Relaxed structures from a DFT study of CH3OH adsorbed on Sc/Si-terminated ScSi(010) (axes c < a < b)

They can include metastable forms and reference structures, such as a clean host or a free molecule. Learned potentials proposed many of the starting structures, and made any amorphous part.

A slab (CH4OSc32Si32), relaxed in rev-vdW-DF2 with the first 32 atoms held:
70
Lattice="10.8048 0 0 -0.896 10.7675 0 0 0 25" pbc="T T F"
Sc 0.619 0.673 6
Sc 6.022 0.673 6
Sc 3.096 3.365 6
Sc 8.499 3.365 6
Sc 0.171 6.057 6
Sc 5.574 6.057 6
Sc 2.648 8.749 6
Sc 8.051 8.749 6
Si 3.321 0.673 6.562
Si 8.723 0.673 6.562
Si 0.395 3.365 6.562
Si 5.798 3.365 6.562
Si 2.873 6.057 6.562
Si 8.275 6.057 6.562
Si -0.053 8.749 6.562
Si 5.35 8.749 6.562
Si 4.559 2.019 8.182
Si 9.961 2.019 8.182
Si 1.634 4.711 8.182
Si 7.036 4.711 8.182
Si 4.111 7.403 8.182
Si 9.514 7.403 8.182
Si 1.186 10.095 8.182
Si 6.588 10.095 8.182
Sc 1.858 2.019 8.744
Sc 7.26 2.019 8.744
Sc 4.335 4.711 8.744
Sc 9.738 4.711 8.744
Sc 1.41 7.403 8.744
Sc 6.812 7.403 8.744
Sc 3.887 10.095 8.744
Sc 9.289 10.095 8.744
Sc 4.558 2.016 10.942
Sc 9.963 2.021 10.941
Sc 1.635 4.709 10.942
Sc 7.039 4.714 10.94
Sc 4.112 7.4 10.939
Sc 9.515 7.406 10.938
Sc 1.181 10.093 10.938
Sc 6.587 10.094 10.937
Si 1.857 2.016 11.494
Si 7.261 2.019 11.501
Si 4.34 4.708 11.507
Si 9.737 4.711 11.495
Si 1.41 7.403 11.491
Si 6.811 7.402 11.495
Si 3.887 10.095 11.491
Si 9.287 10.097 11.496
Si 6.023 0.666 13.144
Si 0.618 0.674 13.16
Si 3.088 3.368 13.154
Si 8.5 3.366 13.161
Si 0.17 6.059 13.155
Si 5.574 6.061 13.158
Si 2.647 8.752 13.154
Si 8.05 8.75 13.157
Sc 3.318 0.668 13.57
Sc 8.723 0.67 13.572
Sc 0.395 3.368 13.579
Sc 5.804 3.359 13.639
Sc 2.863 6.067 13.565
Sc 8.279 6.063 13.566
Sc -0.053 8.748 13.574
Sc 5.348 8.749 13.572
H 4.318 3.656 15.702
O 5.27 3.418 15.823
H 5.774 5.314 16.576
C 5.878 4.249 16.836
H 6.941 3.98 16.86
H 5.422 4.043 17.815

A slab (CH4OSc32Si32), relaxed in rev-vdW-DF2 with the first 32 atoms held:
70
Lattice="10.8048 0 0 -0.896 10.7675 0 0 0 25" pbc="T T F"
Sc 0.619 0.673 6
Sc 6.022 0.673 6
Sc 3.096 3.365 6
Sc 8.499 3.365 6
Sc 0.171 6.057 6
Sc 5.574 6.057 6
Sc 2.648 8.749 6
Sc 8.051 8.749 6
Si 3.321 0.673 6.562
Si 8.723 0.673 6.562
Si 0.395 3.365 6.562
Si 5.798 3.365 6.562
Si 2.873 6.057 6.562
Si 8.275 6.057 6.562
Si -0.053 8.749 6.562
Si 5.35 8.749 6.562
Si 4.559 2.019 8.182
Si 9.961 2.019 8.182
Si 1.634 4.711 8.182
Si 7.036 4.711 8.182
Si 4.111 7.403 8.182
Si 9.514 7.403 8.182
Si 1.186 10.095 8.182
Si 6.588 10.095 8.182
Sc 1.858 2.019 8.744
Sc 7.26 2.019 8.744
Sc 4.335 4.711 8.744
Sc 9.738 4.711 8.744
Sc 1.41 7.403 8.744
Sc 6.812 7.403 8.744
Sc 3.887 10.095 8.744
Sc 9.289 10.095 8.744
Sc 4.556 2.015 10.94
Sc 9.96 2.02 10.942
Sc 1.632 4.708 10.941
Sc 7.038 4.713 10.942
Sc 4.112 7.403 10.937
Sc 9.518 7.404 10.938
Sc 1.184 10.091 10.938
Sc 6.588 10.097 10.939
Si 1.859 2.018 11.495
Si 7.255 2.022 11.507
Si 4.335 4.71 11.501
Si 9.739 4.713 11.494
Si 1.412 7.4 11.496
Si 6.812 7.402 11.491
Si 3.888 10.095 11.494
Si 9.29 10.094 11.491
Si 5.573 6.063 13.145
Si 0.621 0.67 13.155
Si 6.021 0.668 13.157
Si 3.096 3.363 13.16
Si 8.507 3.361 13.155
Si 0.173 6.055 13.16
Si 2.649 8.747 13.157
Si 8.052 8.745 13.154
Sc 3.316 0.666 13.566
Sc 8.732 0.662 13.565
Sc 0.396 3.361 13.579
Sc 5.791 3.37 13.639
Sc 2.873 6.059 13.572
Sc 8.277 6.061 13.57
Sc -0.053 8.748 13.574
Sc 5.352 8.748 13.572
H 7.264 3.052 15.712
O 6.313 3.296 15.825
H 5.794 1.401 16.568
C 5.69 2.466 16.829
H 4.627 2.737 16.84
H 6.134 2.668 17.814

A slab (CH4OSc32Si32), relaxed in rev-vdW-DF2 with the first 32 atoms held:
70
Lattice="10.8048 0 0 -0.896 10.7675 0 0 0 25" pbc="T T F"
Sc 0.619 0.673 6
Sc 6.022 0.673 6
Sc 3.096 3.365 6
Sc 8.499 3.365 6
Sc 0.171 6.057 6
Sc 5.574 6.057 6
Sc 2.648 8.749 6
Sc 8.051 8.749 6
Si 3.321 0.673 6.562
Si 8.723 0.673 6.562
Si 0.395 3.365 6.562
Si 5.798 3.365 6.562
Si 2.873 6.057 6.562
Si 8.275 6.057 6.562
Si -0.053 8.749 6.562
Si 5.35 8.749 6.562
Si 4.559 2.019 8.182
Si 9.961 2.019 8.182
Si 1.634 4.711 8.182
Si 7.036 4.711 8.182
Si 4.111 7.403 8.182
Si 9.514 7.403 8.182
Si 1.186 10.095 8.182
Si 6.588 10.095 8.182
Sc 1.858 2.019 8.744
Sc 7.26 2.019 8.744
Sc 4.335 4.711 8.744
Sc 9.738 4.711 8.744
Sc 1.41 7.403 8.744
Sc 6.812 7.403 8.744
Sc 3.887 10.095 8.744
Sc 9.289 10.095 8.744
Sc 4.564 2.024 10.937
Sc 9.964 2.018 10.943
Sc 1.632 4.711 10.941
Sc 7.035 4.708 10.939
Sc 4.109 7.405 10.938
Sc 9.509 7.398 10.938
Sc 1.188 10.096 10.943
Sc 6.59 10.094 10.937
Si 1.861 2.022 11.493
Si 7.264 2.019 11.493
Si 4.334 4.714 11.494
Si 9.738 4.71 11.497
Si 1.406 7.405 11.504
Si 6.812 7.403 11.493
Si 3.887 10.094 11.492
Si 9.291 10.089 11.504
Si 8.042 8.748 13.15
Si 0.618 0.678 13.156
Si 6.024 0.675 13.155
Si 3.098 3.369 13.157
Si 8.5 3.365 13.158
Si 0.172 6.053 13.162
Si 5.574 6.058 13.156
Si 2.651 8.75 13.155
Sc 3.331 0.684 13.558
Sc 8.718 0.676 13.571
Sc 0.397 3.364 13.579
Sc 5.799 3.366 13.574
Sc 2.877 6.057 13.569
Sc 8.271 6.054 13.571
Sc -0.061 8.736 13.639
Sc 5.348 8.75 13.571
O -0.038 9.249 15.823
H -0.127 10.229 15.754
H 1.916 9.255 16.602
C 0.909 8.885 16.849
H 0.928 7.789 16.876
H 0.578 9.275 17.821

A slab (CH4OSc32Si32), relaxed in rev-vdW-DF2 with the first 32 atoms held:
70
Lattice="10.8048 0 0 -0.896 10.7675 0 0 0 25" pbc="T T F"
Sc 0.619 0.673 6
Sc 6.022 0.673 6
Sc 3.096 3.365 6
Sc 8.499 3.365 6
Sc 0.171 6.057 6
Sc 5.574 6.057 6
Sc 2.648 8.749 6
Sc 8.051 8.749 6
Si 3.321 0.673 6.562
Si 8.723 0.673 6.562
Si 0.395 3.365 6.562
Si 5.798 3.365 6.562
Si 2.873 6.057 6.562
Si 8.275 6.057 6.562
Si -0.053 8.749 6.562
Si 5.35 8.749 6.562
Si 4.559 2.019 8.182
Si 9.961 2.019 8.182
Si 1.634 4.711 8.182
Si 7.036 4.711 8.182
Si 4.111 7.403 8.182
Si 9.514 7.403 8.182
Si 1.186 10.095 8.182
Si 6.588 10.095 8.182
Sc 1.858 2.019 8.744
Sc 7.26 2.019 8.744
Sc 4.335 4.711 8.744
Sc 9.738 4.711 8.744
Sc 1.41 7.403 8.744
Sc 6.812 7.403 8.744
Sc 3.887 10.095 8.744
Sc 9.289 10.095 8.744
Sc 4.561 2.018 10.942
Sc 9.965 2.022 10.94
Sc 1.635 4.715 10.938
Sc 7.037 4.708 10.939
Sc 4.107 7.401 10.938
Sc 9.512 7.403 10.937
Sc 1.188 10.097 10.941
Sc 6.587 10.092 10.942
Si 1.857 2.019 11.495
Si 7.265 2.016 11.507
Si 4.335 4.712 11.491
Si 9.736 4.71 11.495
Si 1.407 7.405 11.496
Si 6.813 7.403 11.491
Si 3.886 10.092 11.494
Si 9.29 10.095 11.501
Si 8.052 8.742 13.144
Si 0.62 0.674 13.16
Si 6.014 0.676 13.155
Si 3.095 3.367 13.155
Si 8.499 3.37 13.157
Si 0.17 6.059 13.157
Si 5.573 6.06 13.154
Si 2.647 8.75 13.16
Sc 3.32 0.677 13.579
Sc 8.729 0.667 13.639
Sc 0.4 3.371 13.566
Sc 5.789 3.376 13.565
Sc 2.873 6.057 13.574
Sc 8.273 6.057 13.572
Sc -0.053 8.746 13.572
Sc 5.347 8.745 13.57
H 7.256 0.982 15.713
O 8.206 0.735 15.825
H 8.73 2.626 16.577
H 9.894 1.285 16.84
C 8.832 1.559 16.832
H 8.389 1.353 17.817

A slab (CH4OSc32Si32), relaxed in rev-vdW-DF2 with the first 32 atoms held:
70
Lattice="10.8048 0 0 -0.896 10.7675 0 0 0 25" pbc="T T F"
Sc 0.619 0.673 6
Sc 6.022 0.673 6
Sc 3.096 3.365 6
Sc 8.499 3.365 6
Sc 0.171 6.057 6
Sc 5.574 6.057 6
Sc 2.648 8.749 6
Sc 8.051 8.749 6
Si 3.321 0.673 6.562
Si 8.723 0.673 6.562
Si 0.395 3.365 6.562
Si 5.798 3.365 6.562
Si 2.873 6.057 6.562
Si 8.275 6.057 6.562
Si -0.053 8.749 6.562
Si 5.35 8.749 6.562
Si 4.559 2.019 8.182
Si 9.961 2.019 8.182
Si 1.634 4.711 8.182
Si 7.036 4.711 8.182
Si 4.111 7.403 8.182
Si 9.514 7.403 8.182
Si 1.186 10.095 8.182
Si 6.588 10.095 8.182
Sc 1.858 2.019 8.744
Sc 7.26 2.019 8.744
Sc 4.335 4.711 8.744
Sc 9.738 4.711 8.744
Sc 1.41 7.403 8.744
Sc 6.812 7.403 8.744
Sc 3.887 10.095 8.744
Sc 9.289 10.095 8.744
Sc 4.562 2.018 10.943
Sc 9.966 2.023 10.937
Sc 1.633 4.708 10.939
Sc 7.034 4.711 10.941
Sc 4.107 7.398 10.938
Sc 9.511 7.405 10.938
Sc 1.188 10.094 10.937
Sc 6.59 10.096 10.943
Si 1.861 2.018 11.493
Si 7.263 2.021 11.493
Si 4.335 4.71 11.497
Si 9.737 4.714 11.494
Si 1.409 7.403 11.493
Si 6.809 7.404 11.504
Si 3.889 10.089 11.505
Si 9.29 10.094 11.492
Si 2.64 8.748 13.15
Si 0.622 0.674 13.155
Si 6.02 0.678 13.157
Si 3.098 3.365 13.158
Si 8.501 3.369 13.157
Si 0.171 6.058 13.156
Si 5.574 6.052 13.162
Si 8.053 8.75 13.155
Sc 3.316 0.675 13.572
Sc 8.733 0.683 13.558
Sc 0.397 3.366 13.574
Sc 5.799 3.364 13.579
Sc 2.868 6.054 13.571
Sc 8.28 6.057 13.569
Sc 5.341 8.735 13.639
Sc -0.054 8.75 13.571
O 5.367 9.239 15.826
H 5.281 10.22 15.762
H 7.329 9.232 16.588
C 6.321 8.868 16.843
H 6.333 7.772 16.871
H 6 9.261 17.819
